Relaxed structures from a DFT study of Cd on Al's site at the intrinsic stacking fault on (111) in Al (Fm-3m)

They can include metastable forms, forms that only their symmetry keeps from distorting, and reference structures, such as a clean host or a free molecule. Many lattices were held, and may come from another functional. Learned potentials proposed many of the starting structures, and made any amorphous part.

A periodic cell with the fault and a point defect at one site (131 Al and 1 Cd atoms), relaxed in r2SCAN:
132
Lattice="8.4618 -4.8854 0 0 9.7708 0 0 0 25.3872" pbc="T T T"
Al 5.64 -3.256 2.274
Al 8.46 -3.256 2.273
Al 4.232 -0.815 2.274
Al 7.051 -0.814 2.274
Al 2.823 1.63 2.273
Al 5.642 1.629 2.274
Al 1.41 4.072 2.274
Al 4.232 4.071 2.274
Al 7.051 4.071 2.274
Al 0 6.513 2.274
Al 2.82 6.513 2.274
Al 1.41 8.954 2.273
Al 5.638 -1.627 4.573
Al 8.46 -1.626 4.572
Al 1.41 0.814 4.571
Al 4.234 0.815 4.572
Al 7.051 0.814 4.575
Al 2.823 3.26 4.572
Al 5.645 3.259 4.573
Al 8.46 3.254 4.572
Al 1.41 5.696 4.573
Al 4.231 5.7 4.575
Al 7.048 5.7 4.572
Al 2.822 8.139 4.572
Al 7.041 -2.437 6.87
Al 2.823 -0.002 6.875
Al 5.639 0.003 6.884
Al 8.46 -0.004 6.884
Al 1.41 2.446 6.875
Al 4.241 2.449 6.87
Al 7.056 2.443 6.884
Al 2.822 4.881 6.884
Al 5.644 4.889 6.884
Al 8.459 4.884 6.875
Al 1.41 7.316 6.87
Al 4.227 7.329 6.884
Al 8.436 -3.242 9.14
Al 2.846 1.643 9.14
Al 1.41 8.927 9.14
Al 5.635 -3.252 9.184
Al 4.225 -0.811 9.19
Al 7.044 -0.812 9.184
Al 5.647 1.634 9.184
Al 1.41 4.064 9.19
Al 4.239 4.074 9.184
Al 7.057 4.075 9.19
Al 0.002 6.506 9.184
Al 2.819 6.506 9.184
Al 5.637 -1.626 11.507
Al 8.433 -1.59 11.507
Cd 1.41 0.814 11.488
Al 4.278 0.821 11.507
Al 7.051 0.814 11.507
Al 8.443 3.213 11.507
Al 2.85 3.295 11.507
Al 5.646 3.26 11.507
Al 1.41 5.694 11.507
Al 4.231 5.7 11.507
Al 7.004 5.706 11.507
Al 2.839 8.098 11.507
Al 5.635 -3.253 13.842
Al 4.224 -0.81 13.838
Al 7.045 -0.811 13.842
Al 5.648 1.633 13.842
Al 1.41 4.063 13.838
Al 4.238 4.075 13.842
Al 7.059 4.075 13.838
Al 0 6.506 13.842
Al 2.82 6.506 13.842
Al 8.44 -3.244 13.88
Al 2.843 1.641 13.88
Al 1.41 8.931 13.88
Al 5.641 -1.628 16.155
Al 8.461 -1.621 16.165
Al 1.41 0.814 16.16
Al 4.238 0.812 16.165
Al 7.051 0.814 16.159
Al 2.822 3.264 16.165
Al 5.641 3.257 16.155
Al 8.456 3.252 16.165
Al 1.41 5.7 16.155
Al 4.231 5.7 16.159
Al 7.045 5.697 16.165
Al 2.826 8.138 16.165
Al 4.233 -2.444 18.457
Al 7.049 -2.441 18.457
Al 2.823 -0.001 18.459
Al 5.643 -0.001 18.457
Al 1.41 2.446 18.459
Al 4.233 2.444 18.457
Al 7.05 2.442 18.457
Al 0 4.888 18.457
Al 2.82 4.888 18.457
Al 5.639 4.884 18.457
Al 8.459 4.884 18.459
Al 1.41 7.326 18.457
Al 5.641 -3.257 20.761
Al 8.46 -3.256 20.761
Al 4.232 -0.815 20.761
Al 7.052 -0.814 20.761
Al 2.823 1.63 20.761
Al 5.641 1.628 20.761
Al 1.41 4.072 20.761
Al 4.231 4.071 20.761
Al 7.051 4.071 20.761
Al 0 6.514 20.761
Al 2.821 6.514 20.761
Al 1.41 8.954 20.761
Al 7.051 -4.071 23.059
Al 2.821 -1.629 23.059
Al 5.641 -1.628 23.059
Al 1.41 0.814 23.06
Al 4.232 0.814 23.059
Al 7.051 0.814 23.06
Al 0 3.258 23.059
Al 2.821 3.258 23.059
Al 5.641 3.257 23.059
Al 1.41 5.699 23.059
Al 4.231 5.7 23.06
Al 0 8.142 23.059
Al 4.231 -2.442 25.361
Al 7.052 -2.443 25.359
Al 2.822 -0.001 25.358
Al 5.641 0 25.361
Al 1.41 2.444 25.358
Al 4.231 2.443 25.359
Al 7.052 2.443 25.361
Al 0 4.885 25.361
Al 2.82 4.885 25.361
Al 5.642 4.885 25.361
Al 8.46 4.885 25.358
Al 1.41 7.328 25.359

A periodic cell with the fault and a point defect at one site (131 Al and 1 Cd atoms), relaxed in r2SCAN:
132
Lattice="8.4618 -4.8854 0 0 9.7708 0 0 0 25.3872" pbc="T T T"
Al 5.641 -3.257 2.27
Al 8.459 -3.256 2.268
Al 4.232 -0.817 2.268
Al 7.048 -0.812 2.268
Al 2.821 1.628 2.269
Al 5.644 1.629 2.268
Al 1.408 4.074 2.268
Al 4.233 4.074 2.268
Al 7.055 4.073 2.268
Al 0 6.514 2.27
Al 2.821 6.51 2.268
Al 1.409 8.954 2.268
Al 7.053 -4.069 4.575
Al 5.638 -1.628 4.575
Al 8.454 -1.624 4.563
Al 1.408 0.813 4.568
Al 4.233 0.813 4.568
Al 7.05 0.817 4.575
Al 2.821 3.26 4.568
Al 5.649 3.262 4.563
Al 1.409 5.697 4.575
Al 4.232 5.697 4.575
Al 0.003 8.143 4.575
Al 2.821 8.133 4.563
Al 2.821 -0.031 6.841
Al 1.384 2.458 6.841
Al 4.257 2.458 6.841
Al 7.046 -2.439 6.885
Al 0.003 0.002 6.889
Al 5.638 0.002 6.889
Al 8.455 0.003 6.885
Al 7.057 2.447 6.885
Al 2.821 4.882 6.889
Al 5.648 4.888 6.885
Al 1.411 7.321 6.885
Al 4.23 7.321 6.885
Al 5.641 -3.257 9.193
Al 8.418 -3.258 9.194
Al 4.254 -0.852 9.194
Al 7.054 -0.816 9.194
Cd 2.821 1.628 9.179
Al 5.685 1.627 9.194
Al 1.389 4.11 9.194
Al 4.252 4.11 9.194
Al 7.049 4.07 9.194
Al 0 6.514 9.193
Al 2.821 6.517 9.194
Al 1.388 8.919 9.194
Al 2.821 -1.622 11.514
Al 5.648 -1.632 11.516
Al 7.058 0.81 11.516
Al 0.005 3.254 11.514
Al 5.636 3.254 11.514
Al 8.455 3.253 11.516
Al 1.41 5.708 11.516
Al 4.231 5.708 11.516
Al 7.044 5.696 11.516
Al 1.386 0.8 11.555
Al 4.255 0.8 11.555
Al 2.821 3.285 11.555
Al 5.641 -3.257 13.845
Al 7.053 -0.815 13.842
Al 2.821 1.628 13.846
Al 7.05 4.07 13.842
Al 0 6.514 13.845
Al 2.821 6.516 13.842
Al 8.455 -3.255 13.853
Al 4.233 -0.821 13.853
Al 5.648 1.63 13.853
Al 1.406 4.076 13.853
Al 4.235 4.076 13.853
Al 1.408 8.95 13.853
Al 5.643 -1.629 16.156
Al 8.46 -1.627 16.158
Al 1.408 0.813 16.16
Al 4.234 0.813 16.16
Al 7.053 0.813 16.156
Al 2.821 3.26 16.16
Al 5.643 3.258 16.158
Al 8.46 3.256 16.156
Al 1.411 5.701 16.156
Al 4.231 5.701 16.156
Al 7.05 5.699 16.156
Al 2.821 8.14 16.158
Al 4.231 -2.443 18.451
Al 7.051 -2.443 18.451
Al 2.821 -0.002 18.452
Al 5.642 -0.001 18.451
Al 1.408 2.444 18.452
Al 4.233 2.444 18.452
Al 7.052 2.443 18.451
Al 0 4.886 18.451
Al 2.821 4.887 18.451
Al 5.641 4.886 18.451
Al 8.461 4.885 18.451
Al 1.41 7.328 18.451
Al 5.641 -3.257 20.756
Al 1.41 -0.815 20.754
Al 4.231 -0.815 20.754
Al 7.051 -0.814 20.755
Al -0.001 1.628 20.754
Al 2.821 1.628 20.755
Al 5.642 1.628 20.754
Al 1.41 4.072 20.754
Al 4.231 4.072 20.754
Al 7.051 4.071 20.755
Al 0 6.514 20.756
Al 2.821 6.514 20.755
Al 7.052 -4.071 23.055
Al 2.821 -1.628 23.053
Al 5.641 -1.628 23.055
Al 1.409 0.813 23.052
Al 4.232 0.813 23.052
Al 7.051 0.814 23.055
Al 0 3.257 23.053
Al 2.821 3.259 23.052
Al 5.641 3.257 23.053
Al 1.411 5.699 23.055
Al 4.231 5.699 23.055
Al 0 8.143 23.055
Al 7.051 -2.442 25.355
Al -0.001 0 25.356
Al 2.821 -0.003 25.355
Al 5.642 0 25.356
Al 8.461 0 25.355
Al 1.408 2.444 25.355
Al 4.233 2.444 25.355
Al 7.052 2.443 25.355
Al 2.821 4.886 25.356
Al 5.642 4.885 25.355
Al 1.411 7.327 25.355
Al 4.23 7.327 25.355

A periodic cell with the fault and a point defect at one site (131 Al and 1 Cd atoms), relaxed in r2SCAN:
132
Lattice="8.4618 -4.8854 0 0 9.7708 0 0 0 25.3872" pbc="T T T"
Al 5.633 -3.252 2.259
Al 1.413 -0.816 2.266
Al 4.229 -0.812 2.271
Al 7.05 -0.817 2.271
Al 0 1.631 2.266
Al 2.829 1.633 2.259
Al 5.644 1.629 2.271
Al 1.411 4.068 2.271
Al 4.233 4.073 2.271
Al 7.049 4.07 2.266
Al 0 6.504 2.259
Al 2.818 6.514 2.271
Al 7.027 -4.057 4.538
Al 1.435 0.829 4.538
Al 0 8.114 4.538
Al 2.82 -1.628 4.581
Al 5.636 -1.626 4.577
Al 4.236 0.817 4.577
Al 7.052 0.809 4.577
Al 0 3.256 4.581
Al 2.826 3.259 4.577
Al 5.642 3.257 4.581
Al 1.41 5.694 4.577
Al 4.226 5.703 4.577
Al 4.232 -2.443 6.895
Al 7.03 -2.405 6.895
Cd 0 0 6.89
Al 2.864 0 6.895
Al 5.641 0 6.895
Al 4.23 2.442 6.895
Al 7.03 2.405 6.895
Al 1.432 2.48 6.895
Al 0 4.886 6.895
Al 2.821 4.885 6.895
Al 5.598 4.885 6.895
Al 1.432 7.291 6.895
Al 5.645 -3.259 9.199
Al 1.436 -0.829 9.24
Al 4.236 -0.819 9.203
Al 7.053 -0.807 9.203
Al 2.817 1.626 9.199
Al 5.635 1.626 9.203
Al 0 1.658 9.24
Al 1.409 4.078 9.203
Al 4.226 4.067 9.203
Al 7.026 4.056 9.24
Al 0 6.518 9.199
Al 2.827 6.511 9.203
Al 7.05 -4.07 11.524
Al 2.829 -1.633 11.528
Al 5.645 -1.629 11.516
Al 1.412 0.815 11.524
Al 4.229 0.811 11.516
Al 7.05 0.818 11.516
Al 0 3.266 11.528
Al 2.816 3.257 11.516
Al 5.633 3.252 11.528
Al 1.412 5.703 11.516
Al 4.233 5.696 11.516
Al 0 8.14 11.524
Al 5.639 -3.256 13.842
Al 1.414 -0.816 13.847
Al 4.233 -0.814 13.842
Al 7.05 -0.813 13.842
Al 0 1.632 13.847
Al 2.823 1.63 13.842
Al 5.641 1.627 13.842
Al 1.412 4.072 13.842
Al 4.229 4.072 13.842
Al 7.048 4.069 13.847
Al 0 6.511 13.842
Al 2.821 6.512 13.842
Al 5.641 -1.628 16.15
Al 4.231 0.814 16.15
Al 7.052 0.814 16.15
Al 2.821 3.257 16.15
Al 1.41 5.699 16.15
Al 4.231 5.7 16.15
Al 7.049 -4.07 16.152
Al 2.822 -1.629 16.15
Al 1.412 0.815 16.152
Al 0 3.258 16.15
Al 5.64 3.256 16.15
Al 0 8.14 16.152
Al 4.231 -2.443 18.446
Al 7.051 -2.442 18.445
Al 0 0 18.446
Al 2.821 0 18.445
Al 5.641 0 18.446
Al 1.41 2.444 18.445
Al 4.231 2.443 18.446
Al 7.051 2.442 18.445
Al 0 4.885 18.446
Al 2.821 4.885 18.446
Al 5.64 4.885 18.445
Al 1.411 7.328 18.445
Al 5.642 -3.257 20.749
Al 1.412 -0.815 20.748
Al 0 1.63 20.748
Al 2.82 1.628 20.749
Al 7.05 4.07 20.748
Al 0 6.514 20.749
Al 4.23 -0.814 20.751
Al 7.052 -0.815 20.751
Al 5.642 1.629 20.751
Al 1.41 4.07 20.751
Al 4.232 4.071 20.751
Al 2.82 6.515 20.751
Al 7.049 -4.07 23.05
Al 1.413 0.816 23.05
Al 0 8.14 23.05
Al 2.822 -1.629 23.051
Al 5.641 -1.629 23.05
Al 4.231 0.815 23.05
Al 7.052 0.814 23.05
Al 0 3.258 23.051
Al 2.821 3.257 23.05
Al 5.64 3.256 23.051
Al 1.41 5.699 23.05
Al 4.231 5.7 23.05
Al 4.228 -2.441 25.35
Al 7.05 -2.44 25.351
Al 0 0 25.353
Al 2.824 0 25.351
Al 5.641 0 25.352
Al 1.412 2.445 25.351
Al 4.234 2.444 25.35
Al 7.05 2.44 25.351
Al 0 4.882 25.35
Al 2.821 4.885 25.352
Al 5.638 4.886 25.351
Al 1.412 7.325 25.351

A periodic cell with the fault and a point defect at one site (131 Al and 1 Cd atoms), relaxed in r2SCAN:
132
Lattice="8.4618 -4.8854 0 0 9.7708 0 0 0 25.3872" pbc="T T T"
Al 5.641 -3.257 2.281
Al 8.418 -3.257 2.28
Al 4.253 -0.852 2.28
Al 7.051 -0.814 2.28
Cd 2.821 1.628 2.282
Al 5.685 1.629 2.28
Al 1.388 4.109 2.28
Al 4.253 4.109 2.28
Al 7.052 4.071 2.28
Al 0 6.514 2.281
Al 2.821 6.514 2.28
Al 1.388 8.918 2.28
Al 2.821 -1.626 4.59
Al 5.647 -1.631 4.594
Al 1.385 0.8 4.634
Al 4.256 0.8 4.634
Al 7.057 0.81 4.594
Al 0.002 3.256 4.59
Al 2.821 3.286 4.634
Al 5.639 3.256 4.59
Al 8.456 3.254 4.594
Al 1.411 5.706 4.594
Al 4.23 5.706 4.594
Al 7.046 5.696 4.594
Al 4.232 -2.44 6.904
Al 7.053 -2.445 6.904
Al 2.821 -0.003 6.91
Al 5.649 -0.004 6.916
Al 1.408 2.444 6.91
Al 4.234 2.444 6.91
Al 7.05 2.441 6.904
Al 0.002 4.885 6.904
Al 2.821 4.894 6.916
Al 5.639 4.885 6.904
Al 8.454 4.881 6.916
Al 1.41 7.331 6.904
Al 5.641 -3.257 9.204
Al 8.459 -3.257 9.206
Al 4.233 -0.817 9.206
Al 7.054 -0.816 9.206
Al 2.821 1.628 9.204
Al 5.644 1.628 9.206
Al 1.409 4.074 9.206
Al 4.232 4.074 9.206
Al 7.049 4.07 9.206
Al 0 6.514 9.204
Al 2.821 6.517 9.206
Al 1.409 8.954 9.206
Al 2.821 -1.629 11.513
Al 5.642 -1.629 11.513
Al 1.407 0.812 11.512
Al 4.234 0.812 11.512
Al 7.052 0.814 11.513
Al 0 3.257 11.513
Al 2.821 3.26 11.512
Al 5.642 3.257 11.513
Al 8.461 3.257 11.513
Al 1.411 5.701 11.513
Al 4.231 5.701 11.513
Al 7.051 5.699 11.513
Al 5.641 -3.257 13.835
Al 1.41 -0.814 13.833
Al 4.231 -0.814 13.833
Al 7.052 -0.814 13.834
Al 0 1.629 13.833
Al 2.821 1.628 13.834
Al 5.641 1.629 13.833
Al 1.41 4.071 13.833
Al 4.231 4.071 13.833
Al 7.051 4.071 13.834
Al 0 6.514 13.835
Al 2.821 6.514 13.834
Al 7.052 -4.071 16.143
Al 2.821 -1.628 16.142
Al 5.641 -1.628 16.143
Al 1.409 0.814 16.141
Al 4.232 0.814 16.141
Al 7.051 0.814 16.143
Al 0 3.257 16.142
Al 2.821 3.258 16.141
Al 5.641 3.257 16.142
Al 1.411 5.699 16.143
Al 4.23 5.699 16.143
Al 0 8.143 16.143
Al 4.231 -2.443 18.438
Al 7.051 -2.442 18.438
Al 2.821 -0.003 18.438
Al 5.643 -0.001 18.438
Al 1.408 2.444 18.438
Al 4.233 2.444 18.438
Al 7.052 2.443 18.438
Al -0.001 4.885 18.438
Al 2.821 4.887 18.438
Al 5.642 4.885 18.438
Al 8.46 4.885 18.438
Al 1.411 7.328 18.438
Al 5.641 -3.257 20.742
Al 8.459 -3.257 20.742
Al 4.233 -0.817 20.742
Al 7.049 -0.813 20.741
Al 2.821 1.628 20.743
Al 5.644 1.628 20.742
Al 1.409 4.074 20.742
Al 4.232 4.074 20.742
Al 7.054 4.073 20.741
Al 0 6.514 20.742
Al 2.821 6.511 20.741
Al 1.409 8.954 20.742
Al 7.053 -4.069 23.047
Al 5.639 -1.628 23.047
Al 8.454 -1.624 23.035
Al 1.408 0.813 23.041
Al 4.233 0.813 23.041
Al 7.05 0.816 23.047
Al 2.821 3.259 23.041
Al 5.648 3.261 23.035
Al 1.41 5.697 23.047
Al 4.232 5.697 23.047
Al 0.003 8.143 23.047
Al 2.821 8.134 23.035
Al 2.821 -0.028 25.314
Al 1.386 2.457 25.314
Al 4.255 2.457 25.314
Al 7.046 -2.439 25.353
Al 0.002 0.001 25.356
Al 5.639 0.001 25.356
Al 8.456 0.003 25.353
Al 7.057 2.447 25.353
Al 2.821 4.883 25.356
Al 5.647 4.888 25.353
Al 1.411 7.321 25.353
Al 4.23 7.321 25.353

A periodic cell with the fault and a point defect at one site (131 Al and 1 Cd atoms), relaxed in r2SCAN:
132
Lattice="8.4618 -4.8854 0 0 9.7708 0 0 0 25.3872" pbc="T T T"
Al 5.643 -3.258 2.287
Al 1.434 -0.828 2.33
Al 4.236 -0.818 2.29
Al 7.052 -0.808 2.29
Al 2.819 1.627 2.287
Al 5.635 1.626 2.29
Al 0 1.656 2.33
Al 1.41 4.078 2.29
Al 4.226 4.067 2.29
Al 7.027 4.057 2.33
Al 0 6.516 2.287
Al 2.826 6.511 2.29
Al 7.049 -4.07 4.601
Al 2.828 -1.633 4.607
Al 5.644 -1.629 4.595
Al 1.413 0.816 4.601
Al 4.229 0.812 4.595
Al 7.051 0.817 4.595
Al 0 3.265 4.607
Al 2.818 3.256 4.595
Al 5.634 3.253 4.607
Al 1.411 5.702 4.595
Al 4.233 5.698 4.595
Al 0 8.14 4.601
Al 4.233 -2.444 6.906
Al 7.05 -2.44 6.906
Al 0 0 6.904
Al 2.824 0 6.906
Al 5.641 0 6.904
Al 1.412 2.445 6.906
Al 4.228 2.441 6.906
Al 7.05 2.44 6.906
Al 0 4.888 6.906
Al 2.821 4.885 6.904
Al 5.638 4.885 6.906
Al 1.412 7.325 6.906
Al 5.64 -3.256 9.2
Al 1.413 -0.816 9.2
Al 4.231 -0.815 9.2
Al 7.052 -0.813 9.2
Al 0 1.632 9.2
Al 2.822 1.629 9.2
Al 5.64 1.628 9.2
Al 1.41 4.072 9.2
Al 4.23 4.07 9.2
Al 7.049 4.07 9.2
Al 0 6.513 9.2
Al 2.821 6.514 9.2
Al 7.051 -4.071 11.51
Al 2.82 -1.628 11.509
Al 5.641 -1.629 11.508
Al 1.411 0.815 11.51
Al 4.23 0.814 11.508
Al 7.052 0.814 11.508
Al 0 3.257 11.509
Al 2.821 3.257 11.508
Al 5.641 3.257 11.509
Al 1.41 5.7 11.508
Al 4.231 5.7 11.508
Al 0 8.141 11.51
Al 5.641 -3.257 13.829
Al 1.411 -0.815 13.828
Al 4.23 -0.814 13.83
Al 7.052 -0.814 13.83
Al 0 1.629 13.828
Al 2.82 1.628 13.829
Al 5.641 1.629 13.83
Al 1.41 4.071 13.83
Al 4.231 4.071 13.83
Al 7.051 4.071 13.828
Al 0 6.514 13.829
Al 2.821 6.514 13.83
Al 7.049 -4.07 16.138
Al 2.822 -1.629 16.138
Al 5.64 -1.628 16.138
Al 1.413 0.816 16.138
Al 4.231 0.815 16.138
Al 7.052 0.813 16.138
Al 0 3.258 16.138
Al 2.821 3.257 16.138
Al 5.64 3.256 16.138
Al 1.41 5.699 16.138
Al 4.23 5.7 16.138
Al 0 8.139 16.138
Al 4.228 -2.441 18.432
Al 7.05 -2.44 18.432
Al 0 0 18.434
Al 2.824 0 18.432
Al 5.641 0 18.434
Al 1.412 2.445 18.432
Al 4.233 2.444 18.432
Al 7.05 2.44 18.432
Al 0 4.882 18.432
Al 2.821 4.885 18.434
Al 5.638 4.885 18.432
Al 1.412 7.325 18.432
Al 5.634 -3.253 20.731
Al 1.413 -0.816 20.737
Al 4.229 -0.812 20.743
Al 7.051 -0.817 20.743
Al 0 1.631 20.737
Al 2.828 1.633 20.731
Al 5.644 1.629 20.743
Al 1.411 4.069 20.743
Al 4.233 4.073 20.743
Al 7.049 4.07 20.737
Al 0 6.505 20.731
Al 2.818 6.515 20.743
Al 7.027 -4.057 23.008
Al 5.635 -1.626 23.048
Al 1.434 0.828 23.008
Al 4.236 0.818 23.048
Al 7.052 0.808 23.048
Al 2.826 3.26 23.048
Al 1.41 5.693 23.048
Al 4.226 5.703 23.048
Al 0 8.114 23.008
Al 2.819 -1.627 23.051
Al 0 3.255 23.051
Al 5.643 3.258 23.051
Al 4.231 -2.443 25.363
Al 7.03 -2.405 25.363
Cd 0 0 25.363
Al 2.864 0 25.363
Al 5.641 0 25.363
Al 4.231 2.443 25.363
Al 7.03 2.405 25.363
Al 1.432 2.481 25.363
Al 0 4.885 25.363
Al 2.821 4.885 25.363
Al 5.597 4.885 25.363
Al 1.432 7.29 25.363
